Relaxed structures from a DFT study of these cases:
- tricarbonyl(trimethylenemethane)ruthenium adsorbed on a full inhibitor layer of (3-aminopropyl)triethoxysilane (bound by APTES + H* → SiC7H18NO2* + C2H6O; 1.4 per nm²) on amorphous SiO2 with 4.1 OH per nm²
- the reaction [C7H18NO2Si]* + Ru(tmm)(CO)3 → [C7H18NO2Si]Ru(tmm)(CO)2* + CO (Ru(tmm)(CO)3 = tricarbonyl(trimethylenemethane)ruthenium) at a full inhibitor layer of (3-aminopropyl)triethoxysilane (bound by APTES + H* → SiC7H18NO2* + C2H6O; 1.4 per nm²) on amorphous SiO2 with 4.1 OH per nm²
- the reaction O-H* + Ru(tmm)(CO)3 → O-Ru(CO)3(tmm·H)* (Ru(tmm)(CO)3 = tricarbonyl(trimethylenemethane)ruthenium) at a full inhibitor layer of (3-aminopropyl)triethoxysilane (bound by APTES + H* → SiC7H18NO2* + C2H6O; 1.4 per nm²) on amorphous SiO2 with 4.1 OH per nm²
- the reaction Ru(tmm)(CO)3 → Ru(tmm)(CO)2* + CO (Ru(tmm)(CO)3 = tricarbonyl(trimethylenemethane)ruthenium) at a full inhibitor layer of (3-aminopropyl)triethoxysilane (bound by APTES + H* → SiC7H18NO2* + C2H6O; 1.4 per nm²) on amorphous SiO2 with 4.1 OH per nm²
- tricarbonyl(trimethylenemethane)ruthenium adsorbed on a full inhibitor layer of (3-aminopropyl)triethoxysilane (bound by APTES + H* → SiC7H18NO2* + C2H6O; 1.4 per nm²), less one molecule per cell, on amorphous SiO2 with 4.1 OH per nm²
- the reaction O-H* + Ru(tmm)(CO)3 → O-Ru(CO)3(tmm·H)* (Ru(tmm)(CO)3 = tricarbonyl(trimethylenemethane)ruthenium) at a full inhibitor layer of (3-aminopropyl)triethoxysilane (bound by APTES + H* → SiC7H18NO2* + C2H6O; 1.4 per nm²), less one molecule per cell, on amorphous SiO2 with 4.1 OH per nm²
- the reaction Ru(tmm)(CO)3 → Ru(tmm)(CO)2* + CO (Ru(tmm)(CO)3 = tricarbonyl(trimethylenemethane)ruthenium) at a full inhibitor layer of (3-aminopropyl)triethoxysilane (bound by APTES + H* → SiC7H18NO2* + C2H6O; 1.4 per nm²), less one molecule per cell, on amorphous SiO2 with 4.1 OH per nm²
- the reaction [C7H18NO2Si]* + Ru(tmm)(CO)3 → [C7H18NO2Si]Ru(tmm)(CO)2* + CO (Ru(tmm)(CO)3 = tricarbonyl(trimethylenemethane)ruthenium) at a full inhibitor layer of (3-aminopropyl)triethoxysilane (bound by APTES + H* → SiC7H18NO2* + C2H6O; 1.4 per nm²), less one molecule per cell, on amorphous SiO2 with 4.1 OH per nm²

They can include metastable forms and reference structures, such as a clean host or a free molecule. Learned potentials proposed many of the starting structures, and made any amorphous part.

A slab (C20H52N2O66RuSi31), relaxed in r2SCAN+rVV10 with the first 34 atoms held:
172
Lattice="12.0481 0 0 -0.1842 12.0409 0 0 0 32.5" pbc="T T F"
H 6.495 8.504 6
H 1.397 2.37 6.221
H 5.891 4.253 6.189
H 11.44 11.547 6.236
O 0.269 11.591 6.618
O 0.771 2.226 6.933
O 8.161 3.645 7.092
H 10.633 4.226 7.212
Si 6.606 3.958 7.436
Si 6.571 8.685 7.449
Si 0.771 0.764 7.654
O 7.192 10.182 7.744
H 2.94 4.14 7.884
Si 9.444 3.98 8.027
O 5.941 2.668 8.148
O 7.549 7.546 8.092
O 5.076 8.57 8.086
O 2.237 0.405 8.21
O 6.488 5.182 8.481
O 9.145 0.083 8.704
O 11.695 0.874 8.784
O 9.067 5.368 8.81
O 3.884 10.753 8.875
O 9.703 2.679 8.951
Si 7.654 6.183 8.968
Si 7.948 10.878 9.001
Si 3.326 0.06 9.347
Si 10.2 1.178 9.301
Si 4.285 9.267 9.312
O 8.806 9.659 9.647
O 2.968 8.441 9.835
O 6.863 11.426 10.101
O 5.329 9.28 10.562
O 2.308 11.819 10.685
Si 3.02 4.297 9.328
O 3.025 5.891 9.465
O 4.471 1.163 9.66
Si 5.366 2.512 9.668
O 4.383 3.742 9.992
O 1.804 3.591 10.14
O 7.302 6.444 10.519
Si 2.85 7.023 10.572
O 6.528 2.612 10.806
O 10.336 1.096 10.904
Si 9.179 9.462 11.217
O 1.395 6.802 11.251
O 11.712 3.278 11.52
O 10.662 10 11.477
Si 1.277 3.322 11.646
O 4.125 7.033 11.589
O 8.993 7.954 11.731
Si 7.091 11.493 11.707
O 9.028 3.175 11.792
Si 10.442 2.367 11.914
Si 4.972 8.396 11.921
Si 7.595 2.431 12.018
Si 7.662 7.051 11.965
Si 1.992 0.292 12.13
O 7.959 0.857 12.055
O 8.141 10.337 12.109
O 1.938 1.933 12.223
O 0.305 11.819 12.325
O 6.406 7.948 12.517
O 1.651 4.594 12.619
Si 1.121 6.151 12.715
O 5.833 11.345 12.714
Si 11.413 10.599 12.774
O 3.988 9.263 12.866
O 7.988 5.91 13.045
O 11.659 6.205 13.28
O 0.24 9.367 13.334
O 2.718 11.616 13.269
O 10.749 1.846 13.407
O 7.076 2.762 13.516
O 1.922 7.18 13.706
O 10.337 11.252 13.814
Si 3.344 10.272 13.959
H 7.773 10.076 14.181
H 4.546 5.292 14.395
Si 1.122 8.463 14.359
Si 5.92 11.302 14.369
Si 10.284 0.704 14.45
H 2.453 3.584 14.474
Si 8.402 5.973 14.623
O 8.749 1.015 14.818
O 9.66 6.991 14.804
O 7.125 10.338 14.844
Si 7.36 1.87 14.874
Si 11.223 6.502 14.868
O 2.261 9.486 14.883
O 4.523 10.739 14.944
O 6.198 0.752 14.96
O 8.911 4.515 15.151
H 5.139 3.964 15.373
H 9.87 4.564 15.438
C 4.649 4.944 15.43
O 7.114 6.491 15.43
O 0.069 7.797 15.387
C 2.572 3.544 15.554
O 11.213 0.838 15.76
H 0.75 2.527 15.801
H 3.154 2.654 15.803
O 11.396 5.207 15.76
H 9.891 9.922 15.832
H 2.653 5.678 15.854
H 0.53 4.198 15.957
N 1.21 3.372 16.15
C 3.26 4.795 16.072
H 1.872 0.222 16.168
O 7.228 2.75 16.211
H 7.784 3.55 16.174
Si 5.823 6.063 16.337
O 4.971 7.385 16.744
H 6.067 9.127 16.824
H 8.759 10.849 16.825
C 9.622 10.173 16.86
H 10.767 3.187 17.091
H 8.464 8.396 17.099
C 1.857 0.006 17.248
H 1.293 3.256 17.163
H 3.33 4.732 17.161
H 3.993 0.082 17.401
Si 11.246 0.372 17.353
H 3.664 9.546 17.447
H 1.568 10.963 17.36
C 5.517 8.472 17.506
O 10.743 10.826 17.478
O 6.526 5.341 17.63
H 10.142 8.253 17.641
C 9.274 8.915 17.614
H 10.777 5.455 17.68
O 0.723 0.657 17.843
C 3.121 0.501 17.906
H 9.103 1.428 17.881
H 3.183 1.589 17.865
H 0.311 7.846 17.953
H 5.21 3.798 18.073
C 10.641 2.942 18.151
H 8.811 4.077 18.247
H 6.224 8.081 18.247
C 4.395 9.215 18.186
C 10.118 1.509 18.287
H 2.011 7.248 18.283
H 11.627 2.999 18.617
C 5.837 4.534 18.59
H 8.964 9.139 18.636
N 10.471 5.338 18.653
C 1.014 7.432 18.667
H 4.787 10.092 18.706
C 9.777 4.029 18.763
H 9.803 6.079 18.84
H 3.888 8.583 18.916
H 3.145 0.208 18.957
H 4.246 5.931 19.016
O 2.14 3.653 19.076
H 6.603 3.97 19.127
H 10.068 1.212 19.339
C 1.337 4.437 19.393
C 5.02 5.373 19.548
H 9.589 3.828 19.82
H 10.817 8.287 19.848
Ru 0.183 5.775 19.945
H 5.659 6.088 20.071
C 0.851 7.735 20.054
H 4.529 4.737 20.286
C 11.552 7.853 20.514
H 2.724 6.787 20.623
C 1.709 6.996 20.938
C 11.586 4.866 21.465
H 11.378 7.992 21.574
H 1.566 7.105 22.006
O 11.255 4.35 22.44

A slab (C14H35NO65RuSi30), relaxed in r2SCAN+rVV10 with the first 34 atoms held:
146
Lattice="12.0481 0 0 -0.1842 12.0409 0 0 0 27.5" pbc="T T F"
H 6.495 8.504 6
H 1.397 2.37 6.221
H 5.891 4.253 6.189
H 11.44 11.547 6.235
O 0.269 11.591 6.618
O 0.771 2.226 6.933
O 8.161 3.645 7.092
H 10.633 4.226 7.212
Si 6.606 3.958 7.436
Si 6.571 8.685 7.449
Si 0.771 0.764 7.654
O 7.192 10.182 7.743
H 2.94 4.14 7.884
Si 9.444 3.98 8.027
O 5.941 2.668 8.148
O 7.549 7.546 8.092
O 5.076 8.57 8.086
O 2.237 0.405 8.21
O 6.488 5.182 8.481
O 9.145 0.083 8.704
O 11.695 0.874 8.784
O 9.067 5.368 8.81
O 3.884 10.753 8.875
O 9.703 2.679 8.951
Si 7.654 6.183 8.968
Si 7.948 10.878 9
Si 3.326 0.06 9.347
Si 10.2 1.178 9.301
Si 4.285 9.267 9.312
O 8.806 9.659 9.647
O 2.968 8.441 9.835
O 6.863 11.426 10.101
O 5.329 9.28 10.562
O 2.308 11.819 10.685
Si 3.019 4.294 9.327
O 3.023 5.89 9.456
O 4.47 1.163 9.659
Si 5.365 2.513 9.667
O 4.384 3.744 9.991
O 1.806 3.588 10.14
O 7.304 6.446 10.519
Si 2.851 7.019 10.565
O 6.529 2.614 10.803
O 10.336 1.098 10.905
O 1.393 6.791 11.242
Si 9.183 9.471 11.218
O 11.717 3.28 11.52
O 10.659 10.015 11.507
Si 1.283 3.314 11.649
O 4.128 7.027 11.579
O 8.997 7.961 11.729
Si 7.087 11.494 11.706
O 9.026 3.177 11.785
Si 10.442 2.373 11.912
Si 4.969 8.393 11.916
Si 7.591 2.438 12.019
Si 7.663 7.062 11.96
Si 1.999 0.284 12.136
O 7.944 0.86 12.066
O 8.145 10.344 12.108
O 1.939 1.924 12.217
O 0.315 11.803 12.356
O 6.406 7.953 12.514
O 1.667 4.587 12.617
Si 1.139 6.138 12.708
O 5.831 11.312 12.707
Si 11.396 10.611 12.815
O 3.976 9.248 12.859
O 7.995 5.93 13.048
O 11.677 6.169 13.298
O 2.737 11.609 13.266
O 10.741 1.863 13.408
O 0.187 9.357 13.395
O 7.072 2.788 13.512
O 1.931 7.189 13.679
O 10.328 11.28 13.858
Si 3.357 10.267 13.957
H 7.784 10.093 14.145
H 4.465 5.358 14.424
Si 1.133 8.454 14.36
Si 5.934 11.297 14.363
Si 10.269 0.748 14.471
H 2.436 3.583 14.629
Si 8.368 6.007 14.631
O 8.733 1.058 14.836
O 9.669 6.979 14.824
O 7.177 10.377 14.839
O 6.176 0.762 14.905
Si 7.328 1.889 14.873
Si 11.223 6.505 14.858
O 2.264 9.485 14.879
O 4.548 10.706 14.937
O 8.802 4.535 15.174
H 5.095 4.036 15.387
O 7.087 6.594 15.401
O 0.121 7.733 15.404
H 9.724 4.523 15.519
C 4.611 5.018 15.456
C 2.529 3.602 15.715
O 11.223 0.955 15.774
O 11.325 5.198 15.779
H 0.119 4.574 15.937
H 2.624 5.747 15.922
H 0.72 2.64 16.023
H 3.132 2.732 16.003
H 10.06 9.91 15.985
C 3.243 4.874 16.149
O 7.133 2.745 16.217
H 7.651 3.567 16.229
N 1.165 3.519 16.284
Si 5.809 6.14 16.324
H 11.029 0.37 16.518
H 11.675 10.428 16.695
O 4.961 7.45 16.769
H 6.395 8.94 16.89
C 10.695 9.991 16.858
H 3.352 4.86 17.24
H 8.593 8.417 17.233
H 4.736 9.415 17.224
H 1.22 3.508 17.299
C 5.475 8.63 17.396
O 6.558 5.388 17.574
O 7.023 11.784 17.604
C 10.579 8.99 17.873
H 5.385 3.75 18.036
C 8.019 11.379 17.989
C 9.256 8.504 18.085
C 5.907 4.569 18.543
Ru 9.627 10.634 18.731
H 7.661 3.401 18.936
H 9.07 7.827 18.91
C 5.7 8.421 18.878
H 0.274 9.7 18.947
C 11.352 9.232 19.05
C 10.741 0.225 19.069
H 5.167 5.168 19.091
H 6.451 7.65 19.058
O 11.329 1.191 19.258
H 6.043 9.35 19.34
H 4.771 8.119 19.366
C 6.945 4.011 19.488
H 11.227 8.574 19.901
H 7.482 4.818 19.987
H 6.47 3.387 20.247
C 8.894 10.436 20.483
O 8.463 10.275 21.531

A slab (C14H35NO65RuSi30), relaxed in r2SCAN+rVV10 with the first 34 atoms held:
146
Lattice="12.0481 0 0 -0.1842 12.0409 0 0 0 27.5" pbc="T T F"
H 6.495 8.504 6
H 1.397 2.37 6.221
H 5.891 4.253 6.189
H 11.44 11.547 6.235
O 0.269 11.591 6.618
O 0.771 2.226 6.933
O 8.161 3.645 7.092
H 10.633 4.226 7.212
Si 6.606 3.958 7.436
Si 6.571 8.685 7.449
Si 0.771 0.764 7.654
O 7.192 10.182 7.743
H 2.94 4.14 7.884
Si 9.444 3.98 8.027
O 5.941 2.668 8.148
O 7.549 7.546 8.092
O 5.076 8.57 8.086
O 2.237 0.405 8.21
O 6.488 5.182 8.481
O 9.145 0.083 8.704
O 11.695 0.874 8.784
O 9.067 5.368 8.81
O 3.884 10.753 8.875
O 9.703 2.679 8.951
Si 7.654 6.183 8.968
Si 7.948 10.878 9
Si 3.326 0.06 9.347
Si 10.2 1.178 9.301
Si 4.285 9.267 9.312
O 8.806 9.659 9.647
O 2.968 8.441 9.835
O 6.863 11.426 10.101
O 5.329 9.28 10.562
O 2.308 11.819 10.685
Si 3.02 4.294 9.326
O 3.027 5.89 9.454
O 4.471 1.162 9.659
Si 5.366 2.512 9.667
O 4.384 3.743 9.992
O 1.805 3.591 10.141
O 7.304 6.447 10.518
Si 2.853 7.019 10.564
O 6.531 2.613 10.801
O 10.337 1.098 10.906
O 1.394 6.789 11.238
Si 9.182 9.471 11.219
O 11.718 3.28 11.522
O 10.658 10.018 11.505
Si 1.284 3.315 11.649
O 4.129 7.027 11.579
O 8.998 7.96 11.729
Si 7.087 11.494 11.707
O 9.027 3.176 11.785
Si 10.443 2.372 11.913
Si 4.97 8.393 11.917
Si 7.591 2.438 12.018
Si 7.663 7.061 11.96
Si 1.999 0.285 12.136
O 7.945 0.86 12.066
O 8.143 10.342 12.108
O 1.94 1.924 12.217
O 0.316 11.804 12.358
O 6.407 7.952 12.514
O 1.669 4.587 12.618
Si 1.14 6.138 12.705
O 5.831 11.314 12.708
Si 11.393 10.613 12.814
O 3.977 9.248 12.86
O 7.996 5.925 13.045
O 11.678 6.17 13.293
O 2.739 11.611 13.265
O 10.74 1.864 13.411
O 0.181 9.358 13.395
O 7.07 2.79 13.508
O 1.93 7.193 13.674
O 10.322 11.284 13.853
Si 3.358 10.267 13.956
H 7.773 10.085 14.154
H 4.493 5.319 14.42
Si 1.131 8.456 14.357
Si 5.93 11.304 14.364
Si 10.263 0.748 14.472
H 2.453 3.558 14.614
Si 8.369 6.001 14.628
O 8.728 1.063 14.836
O 9.668 6.975 14.819
O 7.174 10.387 14.847
O 6.169 0.769 14.905
Si 7.323 1.895 14.873
Si 11.223 6.505 14.853
O 2.259 9.489 14.875
O 4.546 10.707 14.939
O 8.809 4.53 15.173
H 5.112 4.028 15.427
O 7.085 6.581 15.397
O 0.121 7.732 15.401
H 9.735 4.521 15.511
C 4.619 5.006 15.463
C 2.535 3.588 15.701
O 11.215 0.947 15.778
O 11.328 5.196 15.772
H 0.121 4.568 15.919
H 2.622 5.737 15.88
H 9.967 9.967 15.942
H 0.723 2.628 15.992
H 3.138 2.724 16.005
C 3.238 4.868 16.129
O 7.13 2.76 16.212
H 7.672 3.566 16.218
N 1.167 3.506 16.258
Si 5.794 6.163 16.318
H 11.015 0.371 16.526
O 4.934 7.489 16.694
H 11.596 10.342 16.71
H 5.999 9.246 16.834
C 10.589 9.953 16.827
H 8.386 8.506 17.063
H 3.325 4.868 17.223
H 1.215 3.491 17.273
H 3.575 9.672 17.282
C 5.414 8.586 17.479
O 6.514 5.482 17.622
O 7.003 11.865 17.616
C 10.392 8.896 17.771
C 9.036 8.485 17.929
C 7.975 11.402 18
H 5.256 3.898 18.069
C 4.237 9.322 18.074
H 6.073 8.21 18.272
C 5.879 4.64 18.581
H 4.586 10.187 18.642
H 8.788 7.764 18.699
H 3.672 8.67 18.743
Ru 9.529 10.537 18.721
H 0.11 9.419 18.912
C 11.158 9.009 18.971
C 10.734 0.051 19.145
H 6.676 4.087 19.084
H 4.277 6.002 19.087
O 11.381 0.971 19.37
C 5.073 5.441 19.582
H 10.975 8.307 19.775
H 5.712 6.152 20.107
H 4.618 4.778 20.321
C 8.762 10.28 20.452
O 8.308 10.082 21.483

A slab (C14H35NO65RuSi30), relaxed in r2SCAN+rVV10 with the first 34 atoms held:
146
Lattice="12.0481 0 0 -0.1842 12.0409 0 0 0 27.5" pbc="T T F"
H 6.495 8.504 6
H 1.397 2.37 6.221
H 5.891 4.253 6.189
H 11.44 11.547 6.235
O 0.269 11.591 6.618
O 0.771 2.226 6.933
O 8.161 3.645 7.092
H 10.633 4.226 7.212
Si 6.606 3.958 7.436
Si 6.571 8.685 7.449
Si 0.771 0.764 7.654
O 7.192 10.182 7.743
H 2.94 4.14 7.884
Si 9.444 3.98 8.027
O 5.941 2.668 8.148
O 7.549 7.546 8.092
O 5.076 8.57 8.086
O 2.237 0.405 8.21
O 6.488 5.182 8.481
O 9.145 0.083 8.704
O 11.695 0.874 8.784
O 9.067 5.368 8.81
O 3.884 10.753 8.875
O 9.703 2.679 8.951
Si 7.654 6.183 8.968
Si 7.948 10.878 9
Si 3.326 0.06 9.347
Si 10.2 1.178 9.301
Si 4.285 9.267 9.312
O 8.806 9.659 9.647
O 2.968 8.441 9.835
O 6.863 11.426 10.101
O 5.329 9.28 10.562
O 2.308 11.819 10.685
Si 3.023 4.296 9.325
O 3.034 5.89 9.465
O 4.47 1.162 9.659
Si 5.367 2.509 9.668
O 4.382 3.739 9.993
O 1.798 3.597 10.129
O 7.296 6.444 10.519
Si 2.855 7.023 10.569
O 6.524 2.611 10.811
O 10.343 1.105 10.903
O 1.396 6.797 11.247
Si 9.185 9.463 11.215
O 11.707 3.306 11.511
O 10.669 9.996 11.481
Si 1.274 3.323 11.635
O 4.121 7.041 11.596
O 9.003 7.947 11.716
Si 7.104 11.475 11.72
O 9.021 3.179 11.783
Si 10.441 2.383 11.904
Si 4.972 8.404 11.923
Si 7.594 2.422 12.019
Si 7.664 7.065 11.958
Si 1.976 0.298 12.118
O 7.957 0.851 12.056
O 8.164 10.337 12.096
O 1.921 1.933 12.204
O 0.298 11.807 12.316
O 6.401 7.943 12.522
O 1.679 4.586 12.609
Si 1.155 6.135 12.708
Si 11.4 10.601 12.783
O 5.88 11.299 12.769
O 3.991 9.274 12.87
O 7.998 5.927 13.046
O 11.701 6.162 13.313
O 0.212 9.347 13.343
O 2.706 11.63 13.253
O 10.755 1.87 13.394
O 7.089 2.752 13.522
O 1.943 7.178 13.694
Si 3.336 10.301 13.941
O 10.364 11.265 13.852
Si 1.14 8.464 14.332
Si 5.926 11.263 14.426
Si 10.326 0.734 14.455
H 4.385 5.669 14.508
Si 8.435 5.972 14.607
H 2.502 3.87 14.674
O 9.709 6.965 14.822
O 8.797 1.047 14.858
Si 7.386 1.87 14.884
Si 11.261 6.513 14.868
O 2.256 9.496 14.86
O 6.265 0.72 14.972
O 7.043 10.252 15.004
O 4.476 10.781 14.951
O 8.907 4.491 15.102
H 5.156 4.393 15.433
O 0.124 7.779 15.401
H 6.681 9.438 15.393
H 9.825 4.487 15.453
C 4.6 5.337 15.531
O 7.205 6.522 15.467
O 11.333 0.939 15.719
C 2.617 3.803 15.756
O 11.392 5.231 15.82
H 0.871 2.722 16.034
H 3.261 2.94 15.961
H 0.198 4.619 16
H 10.428 9.697 16.101
O 7.194 2.768 16.206
H 7.767 3.551 16.184
H 2.607 5.917 16.171
N 1.267 3.611 16.334
C 3.289 5.065 16.282
Si 5.817 6.495 16.309
O 5.413 8.089 16.338
H 11.289 0.25 16.397
H 8.998 10.763 16.545
H 3.616 8.998 16.753
C 9.797 10.11 16.879
H 1.333 3.561 17.347
C 4.466 8.595 17.301
H 3.483 4.948 17.355
H 5.47 10.484 17.521
O 1.675 11.038 17.557
H 8.735 5.281 17.756
O 6.073 5.944 17.821
H 11.374 8.145 17.751
H 4.112 7.773 17.935
C 0.617 10.958 17.987
C 9.584 9.329 18.056
C 5.109 9.667 18.149
H 7.516 7.378 18.275
C 10.708 8.564 18.494
C 8.25 5.402 18.727
C 7.135 6.421 18.653
H 5.947 9.263 18.72
Ru 10.907 10.789 18.73
C 10.598 0.601 18.762
O 10.276 1.697 18.817
H 4.378 10.077 18.849
H 8.062 10.675 18.814
H 7.861 4.433 19.042
C 8.849 9.986 19.093
H 9.011 5.723 19.442
H 10.645 8.041 19.44
H 6.709 6.604 19.645
H 8.737 9.49 20.05
C 11.485 10.734 20.55
O 11.814 10.659 21.643

A slab (C7H29NO62Si30), relaxed in r2SCAN+rVV10 with the first 34 atoms held:
129
Lattice="12.0481 0 0 -0.1842 12.0409 0 0 0 27.5" pbc="T T F"
H 6.495 8.504 6
H 1.397 2.37 6.221
H 5.891 4.253 6.189
H 11.44 11.547 6.235
O 0.269 11.591 6.618
O 0.771 2.226 6.933
O 8.161 3.645 7.092
H 10.633 4.226 7.212
Si 6.606 3.958 7.436
Si 6.571 8.685 7.449
Si 0.771 0.764 7.654
O 7.192 10.182 7.743
H 2.94 4.14 7.884
Si 9.444 3.98 8.027
O 5.941 2.668 8.148
O 7.549 7.546 8.092
O 5.076 8.57 8.086
O 2.237 0.405 8.21
O 6.488 5.182 8.481
O 9.145 0.083 8.704
O 11.695 0.874 8.784
O 9.067 5.368 8.81
O 3.884 10.753 8.875
O 9.703 2.679 8.951
Si 7.654 6.183 8.968
Si 7.948 10.878 9
Si 3.326 0.06 9.347
Si 10.2 1.178 9.301
Si 4.285 9.267 9.312
O 8.806 9.659 9.647
O 2.968 8.441 9.835
O 6.863 11.426 10.101
O 5.329 9.28 10.562
O 2.308 11.819 10.685
Si 3.019 4.293 9.325
O 3.029 5.888 9.463
O 4.471 1.161 9.659
Si 5.365 2.511 9.666
O 4.379 3.738 9.993
O 1.796 3.591 10.129
O 7.296 6.446 10.518
Si 2.855 7.022 10.566
O 6.53 2.618 10.798
O 10.344 1.104 10.904
O 1.397 6.799 11.245
Si 9.184 9.467 11.217
O 11.712 3.298 11.527
O 10.667 10.001 11.494
Si 1.278 3.319 11.639
O 4.124 7.036 11.59
O 9.003 7.949 11.715
Si 7.101 11.477 11.72
O 9.026 3.177 11.79
Si 10.443 2.376 11.913
Si 4.974 8.399 11.92
O 7.951 0.856 12.05
Si 7.593 2.428 12.01
Si 7.666 7.065 11.956
Si 1.979 0.292 12.122
O 8.161 10.341 12.096
O 1.927 1.929 12.208
O 0.301 11.804 12.331
O 6.402 7.94 12.523
O 1.689 4.587 12.604
Si 1.161 6.135 12.706
Si 11.4 10.598 12.8
O 5.876 11.303 12.768
O 3.991 9.265 12.867
O 8.002 5.923 13.037
O 11.708 6.157 13.311
O 2.712 11.622 13.254
O 10.751 1.856 13.404
O 0.217 9.346 13.352
O 7.065 2.767 13.503
O 1.95 7.182 13.688
Si 3.342 10.29 13.941
O 10.366 11.26 13.875
Si 1.142 8.459 14.341
Si 5.926 11.28 14.426
Si 10.287 0.727 14.459
H 4.366 5.749 14.467
H 2.541 3.855 14.628
Si 8.45 5.95 14.595
O 8.754 1.046 14.824
O 9.717 6.945 14.82
Si 7.353 1.885 14.866
Si 11.272 6.505 14.869
O 2.264 9.49 14.868
O 4.486 10.765 14.95
O 6.219 0.747 14.958
O 7.075 10.311 15.009
O 8.929 4.463 15.067
H 5.147 4.436 15.328
H 9.847 4.46 15.419
O 0.136 7.761 15.406
H 6.743 9.479 15.385
C 4.594 5.375 15.472
O 7.226 6.48 15.473
C 2.651 3.798 15.711
O 11.249 0.957 15.76
O 11.398 5.209 15.807
H 3.313 2.951 15.926
H 0.911 2.703 15.963
H 0.205 4.611 15.968
H 2.593 5.911 16.124
O 7.18 2.791 16.186
H 7.767 3.563 16.153
C 3.294 5.076 16.232
N 1.303 3.587 16.282
Si 5.824 6.487 16.289
O 5.47 8.092 16.346
H 11.186 0.3 16.456
H 3.69 9.016 16.795
H 1.367 3.515 17.294
H 3.496 4.964 17.303
C 4.555 8.619 17.327
H 5.575 10.506 17.487
H 8.679 5.19 17.753
O 6.036 5.902 17.797
H 4.214 7.809 17.983
C 5.23 9.701 18.136
H 7.495 7.296 18.315
C 8.188 5.295 18.722
C 7.091 6.335 18.658
H 6.086 9.305 18.685
H 4.525 10.123 18.856
H 7.776 4.327 19.007
H 8.945 5.587 19.453
H 6.653 6.497 19.648

A slab (C7H29NO62Si30), relaxed in r2SCAN+rVV10 with the first 34 atoms held:
129
Lattice="12.0481 0 0 -0.1842 12.0409 0 0 0 27.5" pbc="T T F"
H 6.495 8.504 6
H 1.397 2.37 6.221
H 5.891 4.253 6.189
H 11.44 11.547 6.235
O 0.269 11.591 6.618
O 0.771 2.226 6.933
O 8.161 3.645 7.092
H 10.633 4.226 7.212
Si 6.606 3.958 7.436
Si 6.571 8.685 7.449
Si 0.771 0.764 7.654
O 7.192 10.182 7.743
H 2.94 4.14 7.884
Si 9.444 3.98 8.027
O 5.941 2.668 8.148
O 7.549 7.546 8.092
O 5.076 8.57 8.086
O 2.237 0.405 8.21
O 6.488 5.182 8.481
O 9.145 0.083 8.704
O 11.695 0.874 8.784
O 9.067 5.368 8.81
O 3.884 10.753 8.875
O 9.703 2.679 8.951
Si 7.654 6.183 8.968
Si 7.948 10.878 9
Si 3.326 0.06 9.347
Si 10.2 1.178 9.301
Si 4.285 9.267 9.312
O 8.806 9.659 9.647
O 2.968 8.441 9.835
O 6.863 11.426 10.101
O 5.329 9.28 10.562
O 2.308 11.819 10.685
Si 3.018 4.294 9.327
O 3.017 5.889 9.463
O 4.471 1.163 9.659
Si 5.366 2.513 9.668
O 4.384 3.744 9.991
O 1.804 3.587 10.14
O 7.3 6.449 10.516
Si 2.851 7.022 10.57
O 6.526 2.613 10.81
O 10.336 1.097 10.904
Si 9.182 9.47 11.218
O 1.397 6.801 11.256
O 11.714 3.281 11.521
O 10.658 10.015 11.502
Si 1.28 3.315 11.648
O 4.13 7.029 11.582
O 8.998 7.959 11.727
Si 7.089 11.492 11.707
O 9.025 3.175 11.789
Si 10.441 2.371 11.911
Si 4.971 8.394 11.918
Si 7.592 2.433 12.024
Si 7.663 7.06 11.958
Si 1.996 0.286 12.134
O 7.95 0.857 12.064
O 8.147 10.344 12.109
O 1.937 1.925 12.217
O 0.31 11.809 12.35
O 6.408 7.951 12.514
O 1.662 4.588 12.618
Si 1.139 6.139 12.717
O 5.835 11.319 12.712
Si 11.408 10.601 12.806
O 3.979 9.251 12.861
O 7.999 5.916 13.031
O 11.675 6.178 13.3
O 2.731 11.61 13.265
O 10.745 1.851 13.403
O 0.221 9.351 13.355
O 7.081 2.77 13.523
O 1.929 7.177 13.705
O 10.35 11.253 13.875
Si 3.355 10.269 13.957
H 7.82 10.099 14.208
H 4.473 5.327 14.388
Si 1.135 8.459 14.359
Si 5.938 11.287 14.368
Si 10.289 0.727 14.463
H 2.453 3.534 14.584
Si 8.373 5.979 14.615
O 8.76 1.043 14.843
O 9.657 6.968 14.819
O 6.204 0.744 14.933
Si 7.353 1.875 14.882
Si 11.216 6.524 14.856
O 2.264 9.488 14.881
O 7.153 10.347 14.857
O 4.541 10.716 14.938
O 8.828 4.505 15.139
H 5.092 3.998 15.346
C 4.61 4.981 15.418
O 7.084 6.537 15.387
O 0.089 7.776 15.397
H 9.744 4.509 15.495
O 11.274 0.947 15.747
C 2.532 3.563 15.67
O 11.338 5.222 15.785
H 0.121 4.588 15.903
H 2.621 5.707 15.864
H 0.709 2.622 15.95
H 3.131 2.694 15.974
C 3.24 4.838 16.102
O 7.158 2.722 16.232
N 1.164 3.492 16.224
H 7.656 3.554 16.257
Si 5.806 6.088 16.303
H 11.246 0.284 16.439
O 4.971 7.401 16.763
H 6.461 8.836 16.906
H 1.212 3.474 17.239
H 3.339 4.831 17.194
H 4.812 9.37 17.222
C 5.523 8.561 17.398
O 6.539 5.315 17.551
H 5.36 3.687 18.023
C 5.86 4.524 18.523
C 5.726 8.336 18.882
H 7.606 3.381 19.009
H 5.098 5.133 19.026
H 6.463 7.552 19.061
H 4.787 8.047 19.356
H 6.079 9.255 19.353
C 6.869 4.003 19.518
H 7.385 4.829 20.007
H 6.374 3.399 20.28
